Relaxed structures: Fm-3m KI(110) on F-43m LiAlGe(110)

3 cells of KI(110) on 4 of LiAlGe(110), with [1-1-2] along [1-10]; the film is strained by −2.0% and −2.0% in the plane and +1.7% along its normal. The learned potential PET-MAD placed the film on the substrate, for up to three pairs of terminations. DFT then relaxed up to 6 Å on each side of the interface, with the rest of the substrate held and the rest of the film rigid, and the same atoms of each slab alone.

The interface (44 Al, 44 Ge, 24 I, 24 K and 44 Li atoms), relaxed in r2SCAN+rVV10:
180
Lattice="8.4164 0 0 0 11.9025 0 0 0 56" pbc="T T F"
Li 4.207 5.789 6.815
Li 8.415 5.789 6.815
Li 4.207 11.741 6.815
Li 8.415 11.741 6.815
Ge 2.103 1.437 7.036
Ge 6.311 1.437 7.036
Ge 2.103 7.388 7.036
Ge 6.311 7.388 7.036
Al 0 2.587 7.596
Al 4.208 2.587 7.596
Al 0 8.538 7.596
Al 4.208 8.538 7.596
Al 2.105 0.063 9.181
Al 6.313 0.063 9.181
Ge 0 4.513 9.222
Ge 4.209 4.513 9.222
Al 2.105 6.014 9.181
Al 6.313 6.014 9.181
Ge 0 10.464 9.222
Ge 4.209 10.464 9.222
Li 2.104 3.006 9.281
Li 6.312 3.006 9.281
Li 2.104 8.957 9.281
Li 6.312 8.957 9.281
Al 0 2.965 11.338
Al 4.208 2.965 11.338
Li 0.001 5.945 11.348
Li 4.209 5.945 11.348
Al 0 8.917 11.338
Al 4.208 8.917 11.338
Li 0.001 11.896 11.348
Li 4.209 11.896 11.348
Ge 2.104 1.478 11.366
Ge 6.313 1.478 11.366
Ge 2.104 7.429 11.366
Ge 6.313 7.429 11.366
Al 2.104 0 13.448
Al 6.312 0 13.448
Li 2.104 2.976 13.448
Li 6.312 2.976 13.448
Ge 0 4.463 13.448
Ge 4.208 4.463 13.448
Al 2.104 5.951 13.448
Al 6.312 5.951 13.448
Li 2.104 8.927 13.448
Li 6.312 8.927 13.448
Ge 0 10.415 13.448
Ge 4.208 10.415 13.448
Li 0 0 15.553
Li 4.208 0 15.553
Ge 2.104 1.488 15.553
Ge 6.312 1.488 15.553
Al 0 2.976 15.553
Al 4.208 2.976 15.553
Li 0 5.951 15.553
Li 4.208 5.951 15.553
Ge 2.104 7.439 15.553
Ge 6.312 7.439 15.553
Al 0 8.927 15.553
Al 4.208 8.927 15.553
Al 2.104 0 17.657
Al 6.312 0 17.657
Li 2.104 2.976 17.657
Li 6.312 2.976 17.657
Ge 0 4.463 17.657
Ge 4.208 4.463 17.657
Al 2.104 5.951 17.657
Al 6.312 5.951 17.657
Li 2.104 8.927 17.657
Li 6.312 8.927 17.657
Ge 0 10.415 17.657
Ge 4.208 10.415 17.657
Li 0 0 19.761
Li 4.208 0 19.761
Ge 2.104 1.488 19.761
Ge 6.312 1.488 19.761
Al 0 2.976 19.761
Al 4.208 2.976 19.761
Li 0 5.951 19.761
Li 4.208 5.951 19.761
Ge 2.104 7.439 19.761
Ge 6.312 7.439 19.761
Al 0 8.927 19.761
Al 4.208 8.927 19.761
Al 2.104 0 21.865
Al 6.312 0 21.865
Li 2.104 2.976 21.865
Li 6.312 2.976 21.865
Ge 0 4.463 21.865
Ge 4.208 4.463 21.865
Al 2.104 5.951 21.865
Al 6.312 5.951 21.865
Li 2.104 8.927 21.865
Li 6.312 8.927 21.865
Ge 0 10.415 21.865
Ge 4.208 10.415 21.865
Al 0.007 8.894 23.949
Ge 2.096 1.495 23.987
Ge 6.318 1.474 23.966
Al 4.211 2.956 23.962
Al 8.409 2.978 23.982
Li 4.211 5.929 23.972
Li 8.411 5.931 23.986
Ge 2.111 7.415 23.963
Ge 6.303 7.436 23.964
Al 4.199 8.935 23.973
Li 0.009 11.894 23.963
Li 4.199 11.891 23.971
Li 6.343 2.983 26.027
Li 2.125 8.946 26
Li 6.277 8.983 26.013
Al 6.312 0.019 26.116
Al 2.123 0.057 26.149
Li 2.066 3.027 26.062
Ge 4.219 4.468 26.101
Al 2.103 5.983 26.14
Al 6.304 6.004 26.118
Ge 0.018 10.428 26.068
Ge 4.194 10.499 26.112
Ge 8.398 4.55 26.163
Al 4.227 2.518 27.723
Al 0.015 8.535 27.738
Al 8.376 2.694 27.839
Al 4.155 8.672 27.785
Ge 6.26 7.459 28.246
Li 0.054 11.741 28.227
Ge 6.33 1.348 28.316
Ge 2.068 1.485 28.349
Li 4.253 5.826 28.301
Ge 2.119 7.349 28.323
Li 8.264 5.933 28.973
Li 3.991 0.507 29.976
K 2.362 4.133 31.424
I 2.603 10.363 31.427
K 8.032 0.497 31.522
K 5.261 8.087 31.476
I 8.017 5.98 31.716
I 5.082 2.261 31.886
K 1.068 8.226 33.93
I 3.796 6.187 34.007
I 6.667 10.172 33.956
I 1.016 2.241 34.099
K 3.792 0.186 34.175
K 6.598 4.204 34.2
K 8.026 0.232 36.596
I 5.221 2.216 36.596
K 2.415 4.199 36.596
I 8.026 6.183 36.596
K 5.221 8.167 36.596
I 2.415 10.151 36.596
K 3.818 0.232 39.117
I 1.012 2.216 39.117
K 6.623 4.199 39.117
I 3.818 6.183 39.117
K 1.012 8.167 39.117
I 6.623 10.151 39.117
K 8.026 0.232 41.639
I 5.221 2.216 41.639
K 2.415 4.199 41.639
I 8.026 6.183 41.639
K 5.221 8.167 41.639
I 2.415 10.151 41.639
K 3.818 0.232 44.161
I 1.012 2.216 44.161
K 6.623 4.199 44.161
I 3.818 6.183 44.161
K 1.012 8.167 44.161
I 6.623 10.151 44.161
K 8.038 0.23 46.715
I 5.23 2.211 46.672
K 2.427 4.197 46.715
I 8.036 6.178 46.672
K 5.232 8.165 46.715
I 2.425 10.146 46.672
K 3.833 0.224 49.079
K 6.638 4.191 49.079
K 1.027 8.159 49.079
I 1.027 2.209 49.198
I 3.833 6.177 49.198
I 6.638 10.144 49.198

The strained slab of Fm-3m KI(110) alone (24 I and 24 K atoms), relaxed in r2SCAN+rVV10:
48
Lattice="8.4164 0 0 0 11.9025 0 0 0 30.72" pbc="T T F"
I 5.232 2.196 6.545
I 8.035 6.164 6.539
I 2.43 10.137 6.537
K 8.046 0.223 6.665
K 2.435 4.189 6.671
K 5.243 8.162 6.662
K 3.82 0.214 9.023
K 6.628 4.191 9.026
K 1.018 8.157 9.009
I 1.022 2.21 9.082
I 3.827 6.18 9.078
I 6.631 10.145 9.081
K 8.024 0.229 11.581
I 5.218 2.213 11.581
K 2.413 4.197 11.581
I 8.024 6.181 11.581
K 5.218 8.164 11.581
I 2.413 10.148 11.581
K 3.815 0.229 14.103
I 1.01 2.213 14.103
K 6.621 4.197 14.103
I 3.815 6.181 14.103
K 1.01 8.164 14.103
I 6.621 10.148 14.103
K 8.024 0.229 16.625
I 5.218 2.213 16.625
K 2.413 4.197 16.625
I 8.024 6.181 16.625
K 5.218 8.164 16.625
I 2.413 10.148 16.625
K 3.815 0.229 19.146
I 1.01 2.213 19.146
K 6.621 4.197 19.146
I 3.815 6.181 19.146
K 1.01 8.164 19.146
I 6.621 10.148 19.146
K 8.035 0.227 21.701
I 5.228 2.208 21.657
K 2.424 4.195 21.701
I 8.033 6.176 21.657
K 5.23 8.162 21.701
I 2.422 10.143 21.657
K 3.83 0.221 24.064
K 6.636 4.189 24.064
K 1.025 8.156 24.064
I 1.024 2.207 24.183
I 3.83 6.174 24.183
I 6.636 10.142 24.183
